Relaxed structures from a DFT study of Mo(cyclo[CCHCHCHCH])Cp adsorbed on Si-terminated tetragonal MoSi2(112)

They can include metastable forms and reference structures, such as a clean host or a free molecule. Learned potentials proposed many of the starting structures, and made any amorphous part.

A slab (C10H9Mo33Si80), relaxed in rev-vdW-DF2 with the first 64 atoms held:
132
Lattice="12.8556 0 0 -0.0108 12.8556 0 0 0 27.5" pbc="T T F"
Si 0.033 0.033 6
Si 6.461 0.033 6
Si 3.244 3.247 6
Si 9.672 3.247 6
Si 0.028 6.461 6
Si 6.456 6.461 6
Si 3.239 9.675 6
Si 9.667 9.675 6
Si 4.03 0.817 6.673
Si 10.458 0.817 6.673
Si 0.814 4.031 6.673
Si 7.242 4.031 6.673
Si 4.025 7.245 6.673
Si 10.453 7.245 6.673
Si 0.808 10.459 6.673
Si 7.236 10.459 6.673
Mo 1.63 1.631 7.321
Mo 8.058 1.631 7.321
Mo 4.841 4.845 7.321
Mo 11.269 4.845 7.321
Mo 1.624 8.059 7.321
Mo 8.052 8.059 7.321
Mo 4.836 11.273 7.321
Mo 11.263 11.273 7.321
Si 5.657 2.445 7.968
Si 12.085 2.445 7.968
Si 2.44 5.659 7.968
Si 8.868 5.659 7.968
Si 5.652 8.873 7.968
Si 12.079 8.873 7.968
Si 2.435 12.087 7.968
Si 8.863 12.087 7.968
Si 0.015 0.015 8.641
Si 6.443 0.015 8.641
Si 3.226 3.229 8.641
Si 9.654 3.229 8.641
Si 0.01 6.443 8.641
Si 6.438 6.443 8.641
Si 3.221 9.657 8.641
Si 9.649 9.657 8.641
Mo 4.042 0.829 9.289
Mo 10.47 0.829 9.289
Mo 0.826 4.043 9.289
Mo 7.253 4.043 9.289
Mo 4.037 7.257 9.289
Mo 10.465 7.257 9.289
Mo 0.82 10.471 9.289
Mo 7.248 10.471 9.289
Si 1.642 1.643 9.937
Si 8.069 1.643 9.937
Si 4.853 4.857 9.937
Si 11.281 4.857 9.937
Si 1.636 8.071 9.937
Si 8.064 8.071 9.937
Si 4.847 11.285 9.937
Si 11.275 11.285 9.937
Si 5.639 2.427 10.609
Si 12.066 2.427 10.609
Si 2.422 5.641 10.609
Si 8.85 5.641 10.609
Si 5.633 8.855 10.609
Si 12.061 8.855 10.609
Si 2.417 12.069 10.609
Si 8.845 12.069 10.609
Mo 0.03 0.011 11.247
Mo 6.436 6.456 11.249
Mo 6.449 0.022 11.254
Mo 3.232 3.231 11.264
Mo 9.665 3.239 11.301
Mo 0.019 6.45 11.25
Mo 3.229 9.667 11.258
Mo 9.657 9.661 11.254
Si 4.016 0.816 11.839
Si 10.471 0.804 11.845
Si 7.239 4.048 11.846
Si 4.014 7.25 11.848
Si 0.798 10.456 11.85
Si 7.224 10.46 11.838
Si 0.815 4.032 11.858
Si 10.455 7.244 11.886
Si 11.279 4.832 12.593
Si 8.058 1.621 12.697
Si 4.857 4.848 12.735
Si 1.628 8.048 12.734
Si 8.079 8.04 12.741
Si 4.845 11.263 12.736
Si 1.633 1.636 12.769
Si 11.285 11.278 12.759
Mo 5.627 2.404 13.166
Mo 12.066 2.401 13.152
Mo 2.41 5.623 13.166
Mo 8.835 5.629 13.175
Mo 5.611 8.827 13.177
Mo 12.034 8.831 13.182
Mo 2.388 12.044 13.176
Mo 8.82 12.058 13.162
Si 6.484 6.425 13.847
Si 9.708 9.658 13.835
Si 0.029 0.018 13.853
Si 3.272 3.238 13.851
Si 0.021 6.389 13.861
Si 3.251 9.636 13.853
Si 6.474 12.85 13.852
Si 9.736 3.275 14.03
Si 4.097 0.634 14.3
Si 10.421 0.757 14.297
Si 7.283 3.885 14.29
Si 4.065 7.069 14.328
Si 7.341 10.243 14.296
Si 0.851 10.27 14.327
Si 0.891 3.863 14.453
Si 10.486 7.094 14.558
Mo 11.374 4.769 15.109
C 0.454 4.054 16.232
H 7.96 8.19 16.433
C 10.106 7.499 16.538
H 11.88 2.336 16.558
C 8.666 7.394 16.674
H 10.64 8.433 16.745
C 12.329 3.258 16.933
H 1.708 5.771 16.955
C 8.339 6.104 17.037
C 10.64 6.195 16.995
H 7.33 5.707 17.146
C 0.988 4.987 17.192
C 9.544 5.361 17.243
H 11.659 6.049 17.358
H 9.6 4.338 17.609
C 12.338 3.67 18.285
C 0.42 4.717 18.44
H 11.725 3.245 19.08
H 0.626 5.253 19.365

A slab (C10H9Mo33Si80), relaxed in rev-vdW-DF2 with the first 64 atoms held:
132
Lattice="12.8556 0 0 -0.0108 12.8556 0 0 0 27.5" pbc="T T F"
Si 0.033 0.033 6
Si 6.461 0.033 6
Si 3.244 3.247 6
Si 9.672 3.247 6
Si 0.028 6.461 6
Si 6.456 6.461 6
Si 3.239 9.675 6
Si 9.667 9.675 6
Si 4.03 0.817 6.673
Si 10.458 0.817 6.673
Si 0.814 4.031 6.673
Si 7.242 4.031 6.673
Si 4.025 7.245 6.673
Si 10.453 7.245 6.673
Si 0.808 10.459 6.673
Si 7.236 10.459 6.673
Mo 1.63 1.631 7.321
Mo 8.058 1.631 7.321
Mo 4.841 4.845 7.321
Mo 11.269 4.845 7.321
Mo 1.624 8.059 7.321
Mo 8.052 8.059 7.321
Mo 4.836 11.273 7.321
Mo 11.263 11.273 7.321
Si 5.657 2.445 7.968
Si 12.085 2.445 7.968
Si 2.44 5.659 7.968
Si 8.868 5.659 7.968
Si 5.652 8.873 7.968
Si 12.079 8.873 7.968
Si 2.435 12.087 7.968
Si 8.863 12.087 7.968
Si 0.015 0.015 8.641
Si 6.443 0.015 8.641
Si 3.226 3.229 8.641
Si 9.654 3.229 8.641
Si 0.01 6.443 8.641
Si 6.438 6.443 8.641
Si 3.221 9.657 8.641
Si 9.649 9.657 8.641
Mo 4.042 0.829 9.289
Mo 10.47 0.829 9.289
Mo 0.826 4.043 9.289
Mo 7.253 4.043 9.289
Mo 4.037 7.257 9.289
Mo 10.465 7.257 9.289
Mo 0.82 10.471 9.289
Mo 7.248 10.471 9.289
Si 1.642 1.643 9.937
Si 8.069 1.643 9.937
Si 4.853 4.857 9.937
Si 11.281 4.857 9.937
Si 1.636 8.071 9.937
Si 8.064 8.071 9.937
Si 4.847 11.285 9.937
Si 11.275 11.285 9.937
Si 5.639 2.427 10.609
Si 12.066 2.427 10.609
Si 2.422 5.641 10.609
Si 8.85 5.641 10.609
Si 5.633 8.855 10.609
Si 12.061 8.855 10.609
Si 2.417 12.069 10.609
Si 8.845 12.069 10.609
Mo 0.03 0.014 11.252
Mo 6.454 0.023 11.258
Mo 3.229 3.233 11.265
Mo 9.665 3.235 11.306
Mo 0.023 6.451 11.266
Mo 6.438 6.455 11.257
Mo 3.233 9.668 11.256
Mo 9.656 9.659 11.277
Si 4.016 0.812 11.842
Si 0.803 4.038 11.85
Si 7.22 4.062 11.833
Si 10.46 7.234 11.824
Si 4.017 7.25 11.849
Si 0.808 10.461 11.847
Si 7.226 10.461 11.847
Si 10.463 0.82 11.852
Si 11.3 4.845 12.647
Si 8.065 1.577 12.653
Si 4.862 4.837 12.745
Si 8.061 8.042 12.712
Si 1.647 8.051 12.714
Si 4.846 11.262 12.736
Si 11.287 11.269 12.744
Si 1.63 1.632 12.755
Mo 8.851 5.625 13.141
Mo 5.613 2.388 13.163
Mo 12.048 2.412 13.162
Mo 2.401 5.628 13.156
Mo 5.616 8.826 13.174
Mo 12.052 8.83 13.171
Mo 2.39 12.046 13.177
Mo 8.823 12.047 13.182
Si 0.059 0 13.854
Si 3.277 3.223 13.857
Si 6.522 6.41 13.876
Si 0.081 6.452 13.93
Si 3.277 9.623 13.858
Si 9.686 9.64 13.87
Si 6.468 12.841 13.855
Si 9.822 3.298 14.082
Si 7.456 3.636 14.225
Si 4.095 0.63 14.312
Si 10.545 0.63 14.313
Si 4.138 6.986 14.318
Si 10.51 7.123 14.267
Si 0.921 10.214 14.322
Si 7.307 10.253 14.322
Si 0.927 3.852 14.379
Mo 11.187 4.994 15.414
C 0.417 4.066 16.136
H 8.271 5.181 16.322
H 12.754 1.876 16.454
C 9.278 5.237 16.725
H 1.55 5.944 16.696
H 9.684 7.45 16.653
C 0.439 2.754 16.806
C 10.051 6.441 16.843
C 1.301 4.912 16.942
C 10.02 4.168 17.308
H 9.692 3.135 17.399
C 11.285 6.099 17.472
H 12.094 6.782 17.713
C 11.247 4.704 17.773
C 1.272 2.83 17.898
C 1.803 4.169 17.983
H 12.026 4.15 18.287
H 1.515 2.011 18.573
H 2.511 4.518 18.734

A slab (C10H9Mo33Si80), relaxed in rev-vdW-DF2 with the first 64 atoms held:
132
Lattice="12.8556 0 0 -0.0108 12.8556 0 0 0 27.5" pbc="T T F"
Si 0.033 0.033 6
Si 6.461 0.033 6
Si 3.244 3.247 6
Si 9.672 3.247 6
Si 0.028 6.461 6
Si 6.456 6.461 6
Si 3.239 9.675 6
Si 9.667 9.675 6
Si 4.03 0.817 6.673
Si 10.458 0.817 6.673
Si 0.814 4.031 6.673
Si 7.242 4.031 6.673
Si 4.025 7.245 6.673
Si 10.453 7.245 6.673
Si 0.808 10.459 6.673
Si 7.236 10.459 6.673
Mo 1.63 1.631 7.321
Mo 8.058 1.631 7.321
Mo 4.841 4.845 7.321
Mo 11.269 4.845 7.321
Mo 1.624 8.059 7.321
Mo 8.052 8.059 7.321
Mo 4.836 11.273 7.321
Mo 11.263 11.273 7.321
Si 5.657 2.445 7.968
Si 12.085 2.445 7.968
Si 2.44 5.659 7.968
Si 8.868 5.659 7.968
Si 5.652 8.873 7.968
Si 12.079 8.873 7.968
Si 2.435 12.087 7.968
Si 8.863 12.087 7.968
Si 0.015 0.015 8.641
Si 6.443 0.015 8.641
Si 3.226 3.229 8.641
Si 9.654 3.229 8.641
Si 0.01 6.443 8.641
Si 6.438 6.443 8.641
Si 3.221 9.657 8.641
Si 9.649 9.657 8.641
Mo 4.042 0.829 9.289
Mo 10.47 0.829 9.289
Mo 0.826 4.043 9.289
Mo 7.253 4.043 9.289
Mo 4.037 7.257 9.289
Mo 10.465 7.257 9.289
Mo 0.82 10.471 9.289
Mo 7.248 10.471 9.289
Si 1.642 1.643 9.937
Si 8.069 1.643 9.937
Si 4.853 4.857 9.937
Si 11.281 4.857 9.937
Si 1.636 8.071 9.937
Si 8.064 8.071 9.937
Si 4.847 11.285 9.937
Si 11.275 11.285 9.937
Si 5.639 2.427 10.609
Si 12.066 2.427 10.609
Si 2.422 5.641 10.609
Si 8.85 5.641 10.609
Si 5.633 8.855 10.609
Si 12.061 8.855 10.609
Si 2.417 12.069 10.609
Si 8.845 12.069 10.609
Mo 0.014 0.024 11.279
Mo 6.461 0.045 11.284
Mo 3.233 3.237 11.268
Mo 9.653 3.237 11.27
Mo 6.444 6.439 11.28
Mo 0.02 6.456 11.255
Mo 3.236 9.658 11.263
Mo 9.66 9.669 11.254
Si 10.423 0.847 11.814
Si 10.462 7.253 11.85
Si 0.805 10.454 11.846
Si 4.059 0.812 11.863
Si 0.812 4.034 11.858
Si 7.237 4.038 11.853
Si 4.026 7.237 11.859
Si 7.243 10.451 11.863
Si 8.05 1.629 12.631
Si 1.594 1.623 12.66
Si 4.836 4.841 12.741
Si 11.278 4.873 12.715
Si 1.634 8.056 12.708
Si 11.267 11.24 12.678
Si 4.838 11.294 12.742
Si 8.061 8.083 12.753
Mo 8.864 5.64 13.145
Mo 12.038 2.416 13.174
Mo 2.396 5.611 13.177
Mo 5.613 8.824 13.179
Mo 12.038 8.84 13.182
Mo 2.405 12.033 13.161
Mo 8.821 12.069 13.186
Mo 5.612 2.403 13.269
Si 3.158 3.236 13.827
Si 9.662 3.234 13.875
Si 6.431 6.442 13.866
Si 12.844 6.493 13.855
Si 3.257 9.663 13.861
Si 9.622 9.699 13.861
Si 0.116 12.85 13.89
Si 6.47 0.034 13.967
Si 10.66 0.521 14.202
Si 7.303 4.086 14.33
Si 10.282 7.294 14.35
Si 0.872 10.281 14.324
Si 3.775 0.9 14.374
Si 0.563 4.15 14.356
Si 3.943 7.198 14.357
Si 7.037 10.507 14.361
Mo 7.777 1.834 15.323
C 5.613 2.23 15.666
H 5.373 4.451 15.892
C 5.006 3.445 16.111
C 4.664 1.174 16.178
H 5.014 0.163 16.419
H 10.388 2.845 16.64
H 10.056 0.15 16.69
C 9.291 0.898 16.88
C 9.469 2.317 16.884
C 3.853 3.203 16.894
C 3.661 1.829 16.975
C 7.963 0.608 17.327
H 3.203 3.973 17.308
C 8.259 2.906 17.359
H 2.847 1.318 17.491
H 8.082 3.966 17.519
H 7.522 12.474 17.454
C 7.348 1.848 17.649
H 6.348 1.971 18.056

A slab (C10H9Mo33Si80), relaxed in rev-vdW-DF2 with the first 64 atoms held:
132
Lattice="12.8556 0 0 -0.0108 12.8556 0 0 0 27.5" pbc="T T F"
Si 0.033 0.033 6
Si 6.461 0.033 6
Si 3.244 3.247 6
Si 9.672 3.247 6
Si 0.028 6.461 6
Si 6.456 6.461 6
Si 3.239 9.675 6
Si 9.667 9.675 6
Si 4.03 0.817 6.673
Si 10.458 0.817 6.673
Si 0.814 4.031 6.673
Si 7.242 4.031 6.673
Si 4.025 7.245 6.673
Si 10.453 7.245 6.673
Si 0.808 10.459 6.673
Si 7.236 10.459 6.673
Mo 1.63 1.631 7.321
Mo 8.058 1.631 7.321
Mo 4.841 4.845 7.321
Mo 11.269 4.845 7.321
Mo 1.624 8.059 7.321
Mo 8.052 8.059 7.321
Mo 4.836 11.273 7.321
Mo 11.263 11.273 7.321
Si 5.657 2.445 7.968
Si 12.085 2.445 7.968
Si 2.44 5.659 7.968
Si 8.868 5.659 7.968
Si 5.652 8.873 7.968
Si 12.079 8.873 7.968
Si 2.435 12.087 7.968
Si 8.863 12.087 7.968
Si 0.015 0.015 8.641
Si 6.443 0.015 8.641
Si 3.226 3.229 8.641
Si 9.654 3.229 8.641
Si 0.01 6.443 8.641
Si 6.438 6.443 8.641
Si 3.221 9.657 8.641
Si 9.649 9.657 8.641
Mo 4.042 0.829 9.289
Mo 10.47 0.829 9.289
Mo 0.826 4.043 9.289
Mo 7.253 4.043 9.289
Mo 4.037 7.257 9.289
Mo 10.465 7.257 9.289
Mo 0.82 10.471 9.289
Mo 7.248 10.471 9.289
Si 1.642 1.643 9.937
Si 8.069 1.643 9.937
Si 4.853 4.857 9.937
Si 11.281 4.857 9.937
Si 1.636 8.071 9.937
Si 8.064 8.071 9.937
Si 4.847 11.285 9.937
Si 11.275 11.285 9.937
Si 5.639 2.427 10.609
Si 12.066 2.427 10.609
Si 2.422 5.641 10.609
Si 8.85 5.641 10.609
Si 5.633 8.855 10.609
Si 12.061 8.855 10.609
Si 2.417 12.069 10.609
Si 8.845 12.069 10.609
Mo 0.027 0.014 11.249
Mo 6.451 6.456 11.233
Mo 6.454 0.012 11.251
Mo 3.229 3.243 11.3
Mo 9.648 3.235 11.262
Mo 0.006 6.455 11.25
Mo 3.227 9.656 11.271
Mo 9.658 9.666 11.255
Si 4.059 0.802 11.849
Si 10.447 0.811 11.84
Si 10.456 7.235 11.847
Si 0.795 10.459 11.84
Si 7.237 10.455 11.849
Si 0.819 4.034 11.864
Si 7.238 4.039 11.872
Si 4.025 7.244 11.865
Si 4.832 4.85 12.571
Si 1.597 1.649 12.718
Si 8.043 1.64 12.738
Si 1.632 8.047 12.722
Si 8.055 8.072 12.724
Si 11.267 11.276 12.734
Si 11.29 4.849 12.775
Si 4.833 11.288 12.765
Mo 12.054 2.402 13.134
Mo 5.628 2.434 13.171
Mo 2.385 5.634 13.168
Mo 8.849 5.625 13.174
Mo 5.628 8.833 13.167
Mo 12.037 8.83 13.176
Mo 2.388 12.046 13.166
Mo 8.821 12.056 13.173
Si 0.029 0.024 13.848
Si 9.685 3.241 13.848
Si 6.48 6.424 13.83
Si 0.023 6.478 13.835
Si 6.415 0.079 13.865
Si 3.245 9.638 13.863
Si 9.627 9.703 13.852
Si 3.219 3.358 14.059
Si 10.447 0.76 14.303
Si 3.73 0.981 14.264
Si 10.253 7.322 14.322
Si 0.815 10.345 14.303
Si 7.073 10.507 14.325
Si 4.082 7.128 14.371
Si 7.281 3.962 14.502
Si 0.583 4.111 14.463
Mo 4.925 4.88 15.131
C 6.709 4.178 16.288
H 11.899 4.195 16.257
C 0.144 4.107 16.367
H 5.493 2.287 16.498
H 0.285 1.85 16.698
C 5.591 3.35 16.708
H 7.036 6.384 16.666
C 6.396 5.509 16.778
H 0.599 6.247 17.012
C 0.548 2.846 17.051
C 0.715 5.183 17.215
C 4.627 4.15 17.377
C 5.121 5.487 17.417
H 3.678 3.805 17.775
H 4.624 6.336 17.882
C 1.266 3.166 18.162
C 1.364 4.614 18.267
H 1.698 2.457 18.869
H 1.878 5.148 19.066

A slab (C10H9Mo33Si80), relaxed in rev-vdW-DF2 with the first 64 atoms held:
132
Lattice="12.8556 0 0 -0.0108 12.8556 0 0 0 27.5" pbc="T T F"
Si 0.033 0.033 6
Si 6.461 0.033 6
Si 3.244 3.247 6
Si 9.672 3.247 6
Si 0.028 6.461 6
Si 6.456 6.461 6
Si 3.239 9.675 6
Si 9.667 9.675 6
Si 4.03 0.817 6.673
Si 10.458 0.817 6.673
Si 0.814 4.031 6.673
Si 7.242 4.031 6.673
Si 4.025 7.245 6.673
Si 10.453 7.245 6.673
Si 0.808 10.459 6.673
Si 7.236 10.459 6.673
Mo 1.63 1.631 7.321
Mo 8.058 1.631 7.321
Mo 4.841 4.845 7.321
Mo 11.269 4.845 7.321
Mo 1.624 8.059 7.321
Mo 8.052 8.059 7.321
Mo 4.836 11.273 7.321
Mo 11.263 11.273 7.321
Si 5.657 2.445 7.968
Si 12.085 2.445 7.968
Si 2.44 5.659 7.968
Si 8.868 5.659 7.968
Si 5.652 8.873 7.968
Si 12.079 8.873 7.968
Si 2.435 12.087 7.968
Si 8.863 12.087 7.968
Si 0.015 0.015 8.641
Si 6.443 0.015 8.641
Si 3.226 3.229 8.641
Si 9.654 3.229 8.641
Si 0.01 6.443 8.641
Si 6.438 6.443 8.641
Si 3.221 9.657 8.641
Si 9.649 9.657 8.641
Mo 4.042 0.829 9.289
Mo 10.47 0.829 9.289
Mo 0.826 4.043 9.289
Mo 7.253 4.043 9.289
Mo 4.037 7.257 9.289
Mo 10.465 7.257 9.289
Mo 0.82 10.471 9.289
Mo 7.248 10.471 9.289
Si 1.642 1.643 9.937
Si 8.069 1.643 9.937
Si 4.853 4.857 9.937
Si 11.281 4.857 9.937
Si 1.636 8.071 9.937
Si 8.064 8.071 9.937
Si 4.847 11.285 9.937
Si 11.275 11.285 9.937
Si 5.639 2.427 10.609
Si 12.066 2.427 10.609
Si 2.422 5.641 10.609
Si 8.85 5.641 10.609
Si 5.633 8.855 10.609
Si 12.061 8.855 10.609
Si 2.417 12.069 10.609
Si 8.845 12.069 10.609
Mo 0.027 0.02 11.275
Mo 6.452 0.024 11.264
Mo 3.236 3.223 11.277
Mo 9.658 3.233 11.258
Mo 0.01 6.443 11.259
Mo 6.442 6.455 11.277
Mo 3.233 9.669 11.261
Mo 9.644 9.667 11.278
Si 4.039 7.239 11.84
Si 0.802 10.474 11.843
Si 7.241 10.458 11.85
Si 4.026 0.824 11.851
Si 10.456 0.813 11.855
Si 0.815 4.025 11.87
Si 7.238 4.027 11.854
Si 10.449 7.246 11.87
Si 1.648 8.083 12.591
Si 8.06 1.634 12.726
Si 11.237 4.812 12.653
Si 4.863 11.299 12.694
Si 1.632 1.631 12.761
Si 4.843 4.837 12.755
Si 8.054 8.06 12.751
Si 11.257 11.275 12.757
Mo 2.409 5.636 13.136
Mo 12.057 8.84 13.138
Mo 5.616 2.407 13.189
Mo 12.057 2.426 13.163
Mo 8.849 5.632 13.164
Mo 5.601 8.84 13.186
Mo 2.401 12.034 13.187
Mo 8.825 12.046 13.189
Si 0.12 6.549 13.762
Si 3.277 9.71 13.838
Si 0.004 0.02 13.873
Si 6.463 0.023 13.874
Si 3.214 3.245 13.886
Si 9.676 3.254 13.87
Si 6.443 6.436 13.875
Si 9.67 9.641 13.886
Si 4.04 0.687 14.33
Si 10.394 0.823 14.331
Si 7.233 3.979 14.329
Si 3.872 7.25 14.32
Si 0.823 10.297 14.328
Si 7.156 10.422 14.331
Si 0.806 3.957 14.464
Si 10.382 7.232 14.464
Mo 1.616 8.032 15.355
C 12.767 6.341 15.591
C 0.279 4.937 16.114
C 11.363 6.712 16.113
C 11.865 4.489 16.766
H 1.15 4.902 16.797
C 10.913 5.444 16.767
H 11.329 7.586 16.791
H 4.268 8.656 16.776
H 2.43 10.629 16.765
C 3.204 8.533 16.973
C 2.232 9.579 16.972
H 11.738 3.487 17.182
H 9.911 5.319 17.183
C 2.548 7.324 17.378
C 0.978 9.015 17.383
H 3.019 6.35 17.49
H 0.044 9.558 17.5
C 1.186 7.635 17.645
H 0.433 6.934 17.994
